Relaxed point defects in CdSb2O6 (P42/mnm)

Each is one defect in a periodic cell, named by the atoms that it adds and removes. Nearby atoms may have rearranged, and its site needn't be the most stable one. Unless it was free, the lattice is the bulk crystal's, which may come from another functional.

O in place of one Cd atom (Cd7O49Sb16, charge -2), loosely relaxed in r2SCAN:
72
Lattice="-9.6199 0 0 0 -9.6199 0 -4.8099 -4.8099 9.5432" pbc="T T T"
O -8.056 -3.303 -0.001
O -6.28 -1.653 -0.001
Sb -2.437 -7.249 1.602
Sb -7.236 -2.408 1.6
Sb -2.346 -2.355 1.57
Sb -7.169 -7.196 1.653
O -8.569 -5.775 1.743
O -1.044 -3.872 1.742
O -8.549 -0.979 1.724
O -5.858 -8.692 1.77
O -3.787 -5.765 1.768
O -5.877 -3.892 1.788
O -3.738 -0.929 1.779
O -1.296 -8.785 1.877
O -10.933 -11.151 3.046
O -6.134 -11.108 3.012
Sb -9.622 -9.639 3.047
O -8.297 -8.148 2.982
O -10.984 -6.27 2.991
O -8.262 -3.39 3.023
O -3.438 -3.344 2.961
O -3.574 -8.089 3.052
O -6.162 -6.267 3.072
Sb -4.811 -9.632 3.18
Sb -9.633 -4.821 3.152
Sb -4.786 -4.798 3.21
O -8.691 -10.405 4.724
O -10.48 -8.803 4.733
O -3.909 -10.439 4.784
O -5.74 -8.856 4.781
Cd -7.264 -7.273 4.791
Cd -12.017 -7.233 4.768
O -8.723 -5.63 4.755
O -3.878 -5.591 4.817
O -10.548 -4.042 4.758
O -5.671 -3.995 4.807
Cd -2.458 -2.468 4.75
Cd -7.207 -2.425 4.774
Sb -9.595 -9.609 6.33
Sb -4.821 -9.635 6.388
Sb -9.62 -4.822 6.36
O -10.966 -11.082 6.466
O -6.165 -11.088 6.549
O -3.459 -8.197 6.517
O -6.114 -6.351 6.496
O -10.947 -6.295 6.528
Sb -4.813 -4.831 6.496
O -8.393 -3.272 6.489
O -8.252 -8.151 6.577
O -3.489 -3.338 6.564
O -6.13 -3.989 7.648
O -10.69 -8.705 7.748
O -10.666 -13.501 7.768
O -13.37 -10.58 7.798
O -8.59 -10.568 7.775
O -5.86 -8.691 7.796
O -13.357 -5.79 7.82
O -8.547 -5.74 7.761
Sb -7.247 -12.06 7.936
Sb -11.973 -12.005 7.886
Sb -12.046 -7.22 7.941
Sb -7.156 -7.168 7.969
O -14.08 -13.38 9.507
O -12.737 -13.05 9.54
O -8.202 -12.805 9.541
O -11.127 -11.224 9.542
O -6.39 -11.2 9.54
Cd -9.621 -9.577 9.542
Cd -4.835 -9.643 9.541
O -8.101 -8.002 9.541
O -6.27 -6.354 9.541
Cd -9.618 -4.854 9.541

O in place of one Cd atom (Cd7O49Sb16, charge -1, atomic moments summing to 0.9 μB), loosely relaxed in r2SCAN:
72
Lattice="-9.6199 0 0 0 -9.6199 0 -4.8099 -4.8099 9.5432" pbc="T T T"
Sb -2.429 -7.241 1.603
Sb -7.231 -2.415 1.601
Sb -2.365 -2.364 1.558
Sb -7.179 -7.186 1.699
O -8.572 -5.783 1.746
O -5.885 -8.679 1.761
O -1.181 -8.702 1.836
O -3.79 -5.766 1.763
O -5.873 -3.898 1.774
O -1.043 -3.867 1.752
O -8.53 -0.987 1.787
O -3.741 -0.918 1.766
O -10.963 -11.118 3.021
O -6.124 -11.113 3.005
O -8.287 -8.151 2.995
O -3.541 -8.123 3.035
O -10.998 -6.251 3
O -8.258 -3.402 3.019
O -3.443 -3.336 2.963
Sb -9.631 -9.638 3.075
O -6.156 -6.26 3.079
Sb -4.813 -9.634 3.174
Sb -9.636 -4.82 3.162
Sb -4.785 -4.787 3.203
O -8.698 -10.403 4.736
O -10.493 -8.798 4.742
Cd -2.442 -2.449 4.735
O -3.918 -10.443 4.78
O -5.731 -8.841 4.77
Cd -7.252 -7.261 4.807
Cd -2.408 -7.222 4.77
O -8.729 -5.634 4.757
O -3.888 -5.593 4.801
O -10.544 -4.032 4.772
O -5.683 -3.988 4.799
Cd -7.218 -2.415 4.768
Sb -9.597 -9.6 6.335
Sb -4.824 -9.632 6.378
Sb -9.623 -4.827 6.365
O -10.965 -11.074 6.462
O -6.185 -11.065 6.538
O -3.448 -8.213 6.519
O -10.933 -6.309 6.534
O -6.151 -6.313 6.519
Sb -4.823 -4.829 6.465
O -8.356 -3.312 6.503
O -3.481 -3.342 6.546
O -8.254 -8.148 6.578
O -6.002 -3.901 7.7
O -10.697 -13.494 7.778
Sb -11.989 -12 7.842
O -13.38 -10.592 7.795
O -8.601 -10.576 7.776
O -10.685 -8.711 7.765
O -5.852 -8.679 7.787
O -13.34 -5.8 7.752
O -8.551 -5.73 7.773
Sb -7.24 -12.053 7.932
Sb -12.04 -7.229 7.937
Sb -7.173 -7.176 7.982
O -13.939 -13.733 9.525
O -12.906 -12.892 9.54
O -8.193 -12.795 9.54
O -11.212 -11.279 9.542
O -6.33 -11.246 9.539
Cd -9.638 -9.621 9.541
Cd -4.841 -9.62 9.542
O -12.878 -8.096 9.542
O -8.122 -8.016 9.542
O -11.112 -6.442 9.541
O -6.273 -6.364 9.541
Cd -9.621 -4.84 9.542

O in place of one Cd atom (Cd7O49Sb16, charge +1, atomic moments summing to 0.9 μB), loosely relaxed in r2SCAN:
72
Lattice="-9.6199 0 0 0 -9.6199 0 -4.8099 -4.8099 9.5432" pbc="T T T"
O -3.302 -8.013 0.02
O -6.549 -6.578 0.001
O -1.578 -6.298 0.035
Cd -4.949 -4.799 0.006
O -3.275 -3.308 0.002
O -6.307 -1.591 0
Cd -4.792 -0.008 0.01
Sb -2.427 -7.192 1.634
Sb -7.233 -2.381 1.598
Sb -2.389 -2.391 1.556
Sb -7.22 -7.203 1.747
O -3.868 -5.816 1.733
O -8.577 -0.965 1.688
O -5.865 -8.637 1.759
O -1.057 -8.609 1.761
O -8.622 -5.823 1.768
O -5.844 -3.842 1.791
O -0.987 -3.813 1.759
O -3.816 -0.996 1.768
O -6.204 -11.061 3.033
O -11.017 -11.044 2.979
O -8.247 -8.204 3.044
O -3.448 -8.209 3.011
O -11.047 -6.181 3.027
O -8.218 -3.398 3.018
O -3.393 -3.405 2.983
Sb -9.602 -9.678 3.065
O -6.206 -6.213 3.078
Sb -4.824 -9.648 3.173
Sb -9.627 -4.787 3.181
Sb -4.786 -4.793 3.175
O -8.734 -10.495 4.745
O -10.447 -8.802 4.697
O -3.901 -5.736 4.718
Cd -2.399 -2.403 4.696
O -3.967 -10.488 4.782
O -5.695 -8.794 4.777
Cd -11.973 -7.286 4.77
Cd -7.207 -7.212 4.839
O -8.744 -5.653 4.773
O -10.421 -3.916 4.813
Cd -7.195 -2.463 4.798
O -5.599 -4.001 4.852
Sb -9.607 -9.598 6.305
Sb -4.809 -9.619 6.37
Sb -4.669 -4.971 6.36
Sb -9.594 -4.832 6.389
O -11.018 -11.027 6.461
O -8.198 -8.214 6.547
O -3.412 -8.215 6.528
O -11.005 -6.226 6.52
O -3.395 -3.448 6.454
O -6.203 -11.094 6.599
O -6.217 -6.152 6.585
O -8.07 -3.469 6.646
O -10.631 -8.66 7.737
O -10.614 -13.415 7.778
Sb -12.033 -12.032 7.789
O -13.419 -10.633 7.754
O -8.722 -10.59 7.798
O -5.813 -8.64 7.769
O -13.362 -5.835 7.811
O -8.639 -5.837 7.797
Sb -11.999 -7.228 7.946
Sb -7.308 -11.894 8.016
Sb -7.203 -7.214 7.987
O -5.525 -13.39 8.064
O -4.802 -13.703 9.206
O -13.274 -12.881 9.357
Cd -14.413 -9.589 9.541
O -12.796 -8.141 9.54
O -6.358 -6.338 9.532

O in place of one Sb atom (Cd8O49Sb15, charge +1, atomic moments summing to 1.8 μB), loosely relaxed in r2SCAN:
72
Lattice="-9.6199 0 0 0 -9.6199 0 -4.8099 -4.8099 9.5432" pbc="T T T"
O -3.316 -8.005 0.011
Cd -9.609 -4.791 0.004
O -8.106 -3.184 0.004
O -1.454 -6.457 0.05
Cd -4.872 -4.767 0.098
Cd -9.472 -0.108 0.15
Sb -2.502 -2.467 1.511
Sb -7.156 -7.195 1.555
Sb -2.513 -7.116 1.601
Sb -7.174 -2.363 1.607
O -5.769 -8.644 1.728
O -8.381 -10.512 1.822
O -1.273 -8.87 1.754
O -8.561 -5.742 1.752
O -3.779 -5.661 1.798
O -5.863 -3.83 1.813
O -1.05 -3.798 1.794
O -3.733 -0.931 1.752
O -8.244 -8.255 2.738
O -10.843 -10.948 2.768
O -1.583 -9.614 2.904
O -3.492 -8.068 3.04
O -10.947 -6.316 2.984
O -6.178 -6.253 3.036
O -8.251 -3.329 3.03
O -3.46 -3.322 3.02
O -6.087 -11.083 3.057
Sb -4.804 -9.597 3.165
Sb -9.582 -4.801 3.156
Sb -4.865 -4.783 3.25
Cd -7.298 -11.877 4.744
O -3.822 -10.368 4.747
Cd -7.433 -7.446 4.667
O -10.472 -3.967 4.748
Cd -11.985 -2.395 4.744
O -9.056 -10.231 4.829
O -9.905 -8.953 4.795
O -5.707 -8.819 4.779
Cd -11.952 -7.227 4.758
O -8.743 -5.674 4.752
O -3.898 -5.599 4.785
O -5.726 -3.922 4.817
Sb -4.773 -9.609 6.364
O -6.187 -6.265 6.427
Sb -9.59 -4.807 6.353
Sb -4.829 -4.808 6.381
O -6.207 -11.035 6.529
O -3.346 -8.193 6.491
O -10.94 -6.305 6.503
O -3.451 -3.356 6.487
O -8.242 -3.309 6.502
O -10.995 -11.044 6.559
Sb -9.588 -9.658 6.641
O -8.2 -8.235 6.622
O -10.661 -13.49 7.735
O -8.537 -5.74 7.747
O -13.407 -10.587 7.773
O -5.757 -8.614 7.775
O -13.401 -5.772 7.778
O -5.819 -13.516 7.855
Sb -12.051 -12.053 7.907
O -8.544 -10.626 7.948
O -10.673 -8.654 7.878
Sb -12.028 -7.186 7.944
Sb -7.143 -7.173 7.889
Sb -7.155 -12.07 7.954
O -12.907 -12.834 9.495
O -11.119 -11.211 9.497
O -8.107 -8.056 9.458
O -11.054 -6.434 9.509
O -6.334 -6.389 9.529
Cd -9.608 -4.811 9.508

O in place of one Sb atom (Cd8O49Sb15, charge +3), loosely relaxed in r2SCAN:
72
Lattice="-9.6199 0 0 0 -9.6199 0 -4.8099 -4.8099 9.5432" pbc="T T T"
O -3.243 -8.041 0.037
O -1.453 -6.42 0.047
Cd -9.574 -4.786 0.004
O -8.168 -3.096 0.035
O -1.515 -1.627 0.009
Cd -9.546 -0.07 0.016
Cd -4.923 -4.739 0.124
Sb -2.537 -2.501 1.514
Sb -7.147 -7.217 1.555
Sb -2.519 -7.059 1.599
Sb -7.186 -2.312 1.616
O -8.341 -10.327 1.674
O -1.35 -9.166 1.702
O -5.711 -8.615 1.729
O -8.554 -5.755 1.771
O -3.823 -5.668 1.799
O -1.101 -3.859 1.778
O -5.908 -3.81 1.842
O -3.749 -0.966 1.77
O -10.482 -9.77 2.771
O -8.193 -8.341 2.751
O -10.887 -1.477 2.886
O -3.346 -8.159 3.015
O -10.917 -6.362 2.969
O -6.19 -6.266 3.032
O -3.485 -3.339 3.024
O -8.333 -3.223 2.998
O -6.169 -11.012 3.066
Sb -4.784 -9.592 3.174
Sb -9.596 -4.788 3.156
Sb -4.892 -4.781 3.252
Cd -7.392 -7.389 4.676
O -8.719 -5.64 4.742
O -10.5 -3.982 4.746
Cd -7.308 -11.912 4.761
O -3.845 -10.384 4.756
O -9.059 -10.057 4.807
O -5.675 -8.772 4.77
Cd -11.955 -7.221 4.764
O -3.918 -5.604 4.771
O -5.752 -3.931 4.815
Cd -2.421 -2.428 4.769
O -10.027 -8.924 4.85
Sb -4.78 -9.595 6.367
O -6.187 -6.278 6.435
Sb -9.598 -4.799 6.356
Sb -4.838 -4.81 6.358
O -6.223 -11.021 6.522
O -3.362 -8.171 6.508
O -10.938 -6.305 6.509
O -3.473 -3.353 6.501
O -8.265 -3.286 6.52
O -10.974 -11.058 6.55
O -8.226 -8.23 6.609
Sb -9.603 -9.655 6.687
O -10.671 -13.495 7.75
O -8.534 -5.736 7.748
O -5.837 -13.515 7.836
O -13.395 -10.573 7.771
O -5.779 -8.627 7.788
O -13.403 -5.748 7.768
Sb -12.053 -12.052 7.909
O -10.706 -8.657 7.907
Sb -12.033 -7.166 7.944
Sb -7.158 -7.183 7.887
Sb -7.157 -12.046 7.954
O -8.558 -10.617 7.99
O -12.925 -12.826 9.507
O -11.12 -11.219 9.503
O -8.143 -8.05 9.45
O -11.047 -6.433 9.519
Cd -9.587 -4.807 9.512

O in place of one Sb atom (Cd8O49Sb15, charge -1, atomic moments summing to 1.7 μB), loosely relaxed in r2SCAN:
72
Lattice="-9.6199 0 0 0 -9.6199 0 -4.8099 -4.8099 9.5432" pbc="T T T"
O -1.484 -6.45 0.04
Cd -4.797 -4.763 0.041
Cd -0.004 -4.806 0.005
O -8.101 -3.205 0.01
Cd -9.46 -9.667 0.196
Sb -7.147 -7.183 1.546
Sb -2.468 -2.417 1.546
Sb -2.508 -7.18 1.598
Sb -7.158 -2.406 1.614
O -1.367 -8.886 1.65
O -5.788 -8.656 1.721
O -8.555 -5.739 1.729
O -3.774 -5.693 1.789
O -5.85 -3.875 1.784
O -1.036 -3.804 1.802
O -3.733 -0.898 1.768
O -8.404 -0.951 1.853
O -8.317 -8.286 2.59
O -10.832 -10.986 2.771
O -10.997 -9.559 2.943
O -6.062 -11.109 3.037
O -3.544 -8.049 3.05
O -10.949 -6.311 2.957
O -8.217 -3.387 3.023
O -3.474 -3.338 3.011
O -6.198 -6.284 3.056
Sb -4.813 -9.584 3.173
Sb -9.58 -4.828 3.154
Sb -4.865 -4.82 3.24
Cd -7.775 -7.783 4.607
Cd -7.298 -11.895 4.746
O -8.727 -5.71 4.75
O -10.459 -3.981 4.747
Cd -11.982 -2.385 4.706
O -3.85 -10.36 4.761
O -5.742 -8.803 4.778
Cd -11.958 -7.245 4.758
O -3.883 -5.597 4.793
O -5.707 -3.927 4.812
O -8.678 -10.257 4.943
O -10.23 -8.533 5.041
Sb -4.796 -9.594 6.369
O -6.156 -6.254 6.441
Sb -9.574 -4.821 6.353
Sb -4.816 -4.806 6.4
O -10.991 -11.064 6.498
O -6.157 -11.061 6.547
Sb -9.588 -9.632 6.5
O -3.417 -8.15 6.51
O -10.966 -6.25 6.543
O -8.213 -3.359 6.5
O -3.438 -3.352 6.482
O -8.203 -8.181 6.704
O -10.632 -13.465 7.733
O -13.378 -10.558 7.765
O -5.772 -8.627 7.797
O -13.382 -5.76 7.82
O -8.523 -5.715 7.773
O -5.821 -13.497 7.864
Sb -7.186 -12.051 7.945
Sb -12.017 -12.024 7.887
O -8.57 -10.622 7.887
O -10.698 -8.7 7.861
Sb -12.016 -7.215 7.944
Sb -7.116 -7.141 7.898
O -12.877 -12.816 9.458
O -8.181 -12.782 9.523
O -11.096 -11.186 9.494
O -8.084 -8.005 9.492
O -11.047 -6.46 9.522
O -6.289 -6.378 9.531
Cd -9.615 -4.819 9.514

O in place of one Sb atom (Cd8O49Sb15, charge -3), loosely relaxed in r2SCAN:
72
Lattice="-9.6199 0 0 0 -9.6199 0 -4.8099 -4.8099 9.5432" pbc="T T T"
O -1.487 -6.45 0.033
Cd -4.793 -4.769 0.019
Cd -9.406 -9.699 0.253
Sb -2.457 -2.404 1.541
O -1.368 -8.881 1.625
Sb -2.5 -7.184 1.596
Sb -7.201 -7.138 1.576
O -8.497 -5.572 1.642
Sb -7.168 -2.43 1.603
O -3.716 -10.492 1.746
O -5.849 -8.656 1.766
O -3.751 -5.681 1.784
O -5.84 -3.891 1.774
O -1.034 -3.787 1.825
O -8.29 -0.983 1.781
O -8.485 -8.026 2.57
O -10.836 -10.983 2.776
O -10.976 -9.543 2.938
O -10.944 -6.288 2.934
O -3.557 -8.048 3.036
O -3.472 -3.326 3.012
O -5.972 -1.554 3.032
O -6.171 -6.26 3.054
O -8.187 -3.415 3.069
Sb -4.822 -9.595 3.172
Sb -9.538 -4.847 3.153
Sb -4.853 -4.816 3.24
Cd -7.925 -8.033 4.556
Cd -7.25 -11.909 4.742
O -10.454 -4.003 4.747
Cd -11.957 -2.385 4.702
O -3.832 -10.355 4.761
O -5.749 -8.816 4.779
Cd -11.956 -7.222 4.766
O -8.723 -5.743 4.766
O -3.861 -5.582 4.801
O -5.687 -3.94 4.829
O -8.503 -10.269 5.037
O -10.421 -8.602 5.06
Sb -9.627 -9.632 6.414
Sb -4.791 -9.598 6.366
Sb -9.562 -4.838 6.358
Sb -4.803 -4.805 6.427
O -10.971 -11.126 6.499
O -3.492 -8.102 6.529
O -6.133 -6.25 6.464
O -8.21 -3.373 6.508
O -3.449 -3.332 6.484
O -6.074 -11.118 6.577
O -10.954 -6.236 6.577
O -8.316 -8.079 6.709
O -10.642 -13.471 7.734
O -13.344 -10.52 7.771
O -5.86 -8.666 7.76
O -13.339 -5.74 7.829
O -8.506 -5.664 7.824
O -5.828 -13.507 7.887
Sb -12.017 -12.018 7.898
Sb -7.198 -12.044 7.939
O -8.556 -10.596 7.865
O -10.741 -8.776 7.859
Sb -11.992 -7.243 7.941
Sb -7.146 -7.128 7.884
O -12.901 -12.787 9.447
Cd -9.701 -14.396 9.537
O -8.2 -12.772 9.524
O -11.071 -11.221 9.515
Cd -4.881 -9.556 9.528
O -12.898 -8.048 9.511
O -8.076 -8.012 9.499
O -10.969 -6.546 9.502
O -6.269 -6.399 9.515

O in place of one Sb atom (Cd8O49Sb15, charge +2, atomic moments summing to 2.6 μB), loosely relaxed in r2SCAN:
72
Lattice="-9.6199 0 0 0 -9.6199 0 -4.8099 -4.8099 9.5432" pbc="T T T"
O -3.334 -8.004 0.009
O -1.451 -6.48 0.049
Cd -0.02 -4.799 0
Cd -9.509 -9.683 0.136
Cd -4.823 -4.779 0.088
Sb -7.142 -7.125 1.537
Sb -2.491 -2.449 1.514
Sb -2.499 -7.146 1.603
Sb -7.15 -2.457 1.588
O -1.217 -8.832 1.808
O -5.892 -8.687 1.762
O -8.578 -5.759 1.765
O -3.738 -5.659 1.8
O -5.838 -3.879 1.806
O -1.055 -3.806 1.793
O -3.754 -0.926 1.75
O -8.448 -0.979 1.856
O -10.82 -10.95 2.751
O -8.167 -8.235 2.801
O -1.602 -9.622 2.916
O -6.143 -11.09 3.022
O -3.535 -8.07 3.025
O -10.948 -6.327 2.999
O -6.14 -6.247 3.017
O -8.264 -3.333 3.011
O -3.465 -3.304 3.015
Sb -4.818 -9.615 3.168
Sb -9.614 -4.804 3.165
Sb -4.812 -4.79 3.251
Cd -7.275 -11.93 4.746
O -3.843 -10.386 4.747
O -9.864 -8.976 4.718
Cd -7.305 -7.311 4.711
Cd -11.998 -2.399 4.74
O -9.029 -10.176 4.778
O -5.723 -8.84 4.774
Cd -11.98 -7.233 4.754
O -8.748 -5.658 4.752
O -3.88 -5.598 4.802
O -10.481 -3.956 4.755
O -5.711 -3.944 4.807
Sb -4.786 -9.619 6.366
O -6.175 -6.258 6.45
Sb -9.602 -4.805 6.359
Sb -4.816 -4.801 6.391
O -6.207 -11.052 6.523
O -10.976 -11.028 6.533
O -3.356 -8.201 6.49
O -10.947 -6.307 6.502
O -8.257 -3.304 6.503
O -3.453 -3.344 6.494
Sb -9.578 -9.644 6.64
O -8.214 -8.215 6.584
O -10.674 -13.484 7.743
O -13.4 -10.582 7.777
O -5.78 -8.62 7.768
O -13.401 -5.765 7.799
O -8.548 -5.736 7.755
O -5.823 -13.52 7.852
Sb -12.048 -12.043 7.904
O -8.524 -10.611 7.932
O -10.665 -8.644 7.879
Sb -12.037 -7.19 7.935
Sb -7.156 -7.17 7.897
Sb -7.16 -12.077 7.955
O -12.899 -12.813 9.525
O -11.098 -11.191 9.473
O -12.91 -8.033 9.54
O -8.109 -8.039 9.462
O -11.102 -6.414 9.53
O -6.327 -6.383 9.528
Cd -9.63 -4.801 9.52

O in place of one Sb atom (Cd8O49Sb15, charge -2, atomic moments summing to 0.9 μB), loosely relaxed in r2SCAN:
72
Lattice="-9.6199 0 0 0 -9.6199 0 -4.8099 -4.8099 9.5432" pbc="T T T"
O -1.478 -6.458 0.035
Cd -4.807 -4.778 0.048
Cd -9.419 -9.709 0.245
Sb -2.467 -2.417 1.539
O -1.363 -8.875 1.644
Sb -7.2 -7.155 1.583
Sb -2.506 -7.177 1.593
Sb -7.167 -2.428 1.589
O -8.525 -5.607 1.66
O -3.728 -0.894 1.743
O -5.82 -8.652 1.752
O -3.76 -5.685 1.792
O -5.838 -3.875 1.779
O -1.035 -3.787 1.816
O -8.308 -1 1.754
O -8.409 -8.063 2.66
O -10.844 -10.964 2.764
O -11.076 -9.569 2.935
O -10.952 -6.295 2.948
O -3.549 -8.051 3.041
O -3.467 -3.332 3.015
O -6.004 -1.539 3.047
O -6.178 -6.251 3.061
Sb -9.55 -4.836 3.149
O -8.191 -3.411 3.068
Sb -4.821 -9.601 3.163
Sb -4.863 -4.808 3.245
Cd -7.749 -7.828 4.615
Cd -7.291 -11.879 4.732
Cd -11.971 -7.208 4.746
O -10.463 -3.994 4.745
Cd -11.977 -2.396 4.717
O -3.828 -10.361 4.753
O -5.728 -8.819 4.782
O -8.728 -5.72 4.768
O -3.872 -5.582 4.8
O -5.701 -3.924 4.83
O -8.61 -10.2 4.976
O -10.375 -8.632 5.073
Sb -4.78 -9.606 6.359
O -6.149 -6.259 6.45
Sb -9.569 -4.825 6.351
Sb -4.814 -4.806 6.413
O -10.958 -11.115 6.516
O -6.127 -11.09 6.55
Sb -9.588 -9.654 6.51
O -3.433 -8.134 6.496
O -10.938 -6.282 6.535
O -8.224 -3.342 6.5
O -3.448 -3.339 6.492
O -8.289 -8.112 6.708
O -10.653 -13.49 7.728
O -13.357 -10.54 7.761
O -5.827 -8.651 7.752
O -13.355 -5.755 7.809
O -8.51 -5.674 7.796
O -5.824 -13.514 7.878
Sb -7.176 -12.064 7.945
Sb -12.024 -12.031 7.91
O -8.531 -10.6 7.894
O -10.717 -8.755 7.85
Sb -12.003 -7.232 7.938
Sb -7.135 -7.129 7.896
Cd -9.677 -14.412 9.529
O -12.914 -12.797 9.463
O -8.193 -12.777 9.52
O -11.086 -11.22 9.515
Cd -4.864 -9.571 9.526
O -12.882 -8.071 9.495
O -8.083 -8.02 9.491
O -10.976 -6.535 9.483
O -6.281 -6.395 9.519

Cd in place of one O atom (Cd9O47Sb16, charge +2), relaxed in r2SCAN:
72
Lattice="-9.6199 0 0 0 -9.6199 0 -4.8099 -4.8099 9.5432" pbc="T T T"
O -6.362 -6.557 0.001
Cd -9.452 -0.781 0.001
O -0.912 -8.586 1.63
Sb -2.436 -7.204 1.627
Sb -7.108 -2.402 1.629
Sb -2.486 -2.433 1.602
Sb -7.13 -7.223 1.738
O -8.63 -5.813 1.679
O -5.793 -3.869 1.731
O -8.418 -10.491 1.835
O -5.783 -8.662 1.814
O -3.826 -5.817 1.804
O -1.047 -3.799 1.78
O -3.845 -1.025 1.759
O -10.983 -10.986 2.892
O -3.339 -8.285 2.998
O -11.002 -6.248 3.005
O -8.208 -3.398 2.951
O -3.419 -3.385 3.05
O -6.133 -11.103 3.075
O -8.231 -8.134 3.119
O -6.2 -6.187 3.067
Sb -9.608 -4.818 3.148
Sb -4.773 -9.664 3.21
Sb -9.611 -9.571 3.159
Sb -4.798 -4.78 3.206
Cd -11.913 -11.969 4.688
O -8.705 -5.656 4.734
O -8.784 -10.467 4.751
O -3.892 -10.462 4.808
O -10.514 -8.769 4.75
O -5.633 -8.775 4.787
Cd -2.466 -7.229 4.77
O -3.971 -5.656 4.79
O -10.444 -3.966 4.75
O -5.703 -3.958 4.792
Cd -7.274 -2.416 4.769
Cd -7.105 -7.159 4.855
Sb -9.611 -9.593 6.338
Sb -9.587 -4.855 6.331
Sb -4.797 -9.624 6.391
Sb -4.8 -4.762 6.382
O -3.418 -3.328 6.418
O -6.187 -11.057 6.535
O -11.004 -11.007 6.477
O -8.235 -8.192 6.492
O -10.944 -6.296 6.465
O -8.159 -3.466 6.542
O -3.411 -8.194 6.588
O -6.171 -6.179 6.648
O -10.605 -13.482 7.729
O -8.634 -10.625 7.741
O -13.227 -5.676 7.712
Sb -11.946 -12.036 7.805
O -10.612 -8.684 7.807
O -5.86 -8.61 7.759
O -8.654 -5.834 7.781
O -5.723 -13.395 7.907
Sb -7.244 -12.014 7.912
O -13.43 -10.606 7.855
Sb -11.919 -7.211 7.912
Sb -7.296 -7.243 7.938
Cd -9.573 -14.397 9.541
O -8.103 -12.791 9.541
Cd -14.088 -12.449 9.542
O -6.324 -11.152 9.542
Cd -9.632 -9.743 9.542
Cd -4.865 -9.396 9.541
O -8.078 -8.163 9.541
O -12.958 -7.855 9.542
O -11.062 -6.396 9.542
O -6.565 -6.308 9.542

Cd in place of one O atom (Cd9O47Sb16, charge +4), loosely relaxed in r2SCAN:
72
Lattice="-9.6199 0 0 0 -9.6199 0 -4.8099 -4.8099 9.5432" pbc="T T T"
Cd -4.82 -9.576 0
O -6.682 -6.888 -0.001
O -1.652 -6.229 0
Cd -9.449 -0.586 0.002
O -0.86 -8.554 1.577
Sb -2.476 -7.208 1.627
O -8.576 -5.88 1.64
Sb -7.114 -2.425 1.617
Sb -2.467 -2.413 1.581
O -5.817 -3.924 1.724
O -3.825 -1.003 1.73
O -8.411 -10.489 1.819
O -5.769 -8.631 1.848
O -3.932 -5.877 1.811
O -1.046 -3.808 1.825
Sb -7.046 -7.177 1.916
O -10.987 -10.964 2.879
O -8.209 -3.435 2.946
O -6.111 -11.133 3.049
O -3.308 -8.313 3.013
O -11.012 -6.249 2.979
O -3.42 -3.371 3.002
Sb -9.609 -9.576 3.143
O -8.222 -8.13 3.101
Sb -4.742 -9.704 3.217
O -6.207 -6.115 3.218
Sb -9.606 -4.843 3.157
Sb -4.782 -4.737 3.232
Cd -11.911 -2.414 4.619
O -8.738 -10.419 4.735
O -10.473 -8.715 4.716
O -8.702 -5.712 4.714
O -3.891 -10.52 4.827
O -5.613 -8.806 4.773
Cd -2.464 -7.218 4.783
O -3.934 -5.617 4.805
O -10.426 -3.998 4.768
O -5.653 -3.895 4.824
Cd -7.277 -2.409 4.758
Cd -7.097 -7.225 4.922
O -11.006 -10.937 6.321
Sb -9.594 -9.547 6.308
Sb -9.553 -4.895 6.323
Sb -4.796 -9.652 6.384
Sb -4.799 -4.766 6.397
O -3.41 -3.321 6.442
O -8.239 -8.172 6.537
O -10.916 -6.331 6.494
O -8.12 -3.501 6.528
O -6.2 -11.059 6.561
O -3.403 -8.241 6.596
O -6.179 -6.153 6.66
Sb -11.853 -11.988 7.625
O -10.584 -13.448 7.692
O -8.737 -10.682 7.729
O -5.862 -8.618 7.712
O -13.223 -5.678 7.724
O -10.635 -8.743 7.817
O -8.634 -5.809 7.813
Sb -7.284 -12.017 7.913
O -13.382 -10.686 7.901
Sb -11.924 -7.236 7.925
O -5.67 -13.36 7.96
Sb -7.277 -7.222 7.959
O -8.11 -12.82 9.541
Cd -14.197 -12.155 9.539
Cd -9.634 -9.746 9.542
Cd -4.951 -9.274 9.539
O -8.073 -8.15 9.541
O -12.924 -7.916 9.542
O -11.076 -6.398 9.542
O -6.455 -6.374 9.542

Cd in place of one O atom (Cd9O47Sb16, charge +3, atomic moments summing to 0.8 μB), relaxed in r2SCAN:
72
Lattice="-9.6199 0 0 0 -9.6199 0 -4.8099 -4.8099 9.5432" pbc="T T T"
O -6.464 -6.661 0.001
O -1.607 -6.265 -0.001
Cd -9.459 -0.558 0
O -0.877 -8.563 1.598
Sb -2.462 -7.212 1.627
O -8.604 -5.841 1.65
Sb -7.122 -2.423 1.618
Sb -2.47 -2.42 1.589
O -5.818 -3.91 1.731
O -3.825 -1.008 1.73
O -8.43 -10.507 1.82
O -5.761 -8.639 1.834
Sb -7.076 -7.193 1.831
O -3.892 -5.859 1.808
O -1.063 -3.814 1.822
O -10.993 -10.971 2.893
O -6.121 -11.122 3.049
O -3.314 -8.31 3.012
O -11.011 -6.255 2.991
O -8.22 -3.417 2.952
O -3.432 -3.37 3.017
Sb -9.609 -9.577 3.148
O -8.22 -8.137 3.1
Sb -4.751 -9.695 3.211
O -6.206 -6.152 3.16
Sb -9.607 -4.84 3.157
Sb -4.792 -4.758 3.221
Cd -11.916 -2.406 4.649
O -8.753 -10.438 4.741
O -10.484 -8.735 4.729
O -8.704 -5.7 4.726
O -3.892 -10.507 4.817
O -5.623 -8.805 4.775
Cd -2.461 -7.222 4.782
O -3.944 -5.631 4.799
O -10.434 -3.997 4.765
O -5.67 -3.921 4.811
Cd -7.271 -2.412 4.759
Cd -7.107 -7.217 4.892
Sb -9.604 -9.57 6.32
Sb -9.563 -4.886 6.331
O -11.008 -10.974 6.383
Sb -4.797 -9.649 6.383
Sb -4.798 -4.767 6.392
O -3.407 -3.33 6.439
O -6.196 -11.066 6.549
O -8.249 -8.177 6.523
O -10.93 -6.318 6.492
O -8.128 -3.496 6.529
O -3.415 -8.223 6.589
O -6.184 -6.161 6.646
O -10.578 -13.456 7.708
Sb -11.888 -12.006 7.713
O -8.697 -10.665 7.734
O -5.875 -8.625 7.716
O -13.24 -5.695 7.723
O -10.635 -8.726 7.808
O -8.635 -5.818 7.812
O -5.687 -13.372 7.94
Sb -7.27 -12.021 7.913
O -13.408 -10.642 7.889
Sb -11.932 -7.234 7.923
Sb -7.28 -7.229 7.949
Cd -9.625 -14.387 9.542
O -8.096 -12.827 9.541
Cd -14.14 -12.21 9.54
Cd -9.639 -9.741 9.542
Cd -4.947 -9.288 9.54
O -8.083 -8.146 9.541
O -12.916 -7.929 9.542
O -11.084 -6.395 9.542
O -6.446 -6.394 9.541
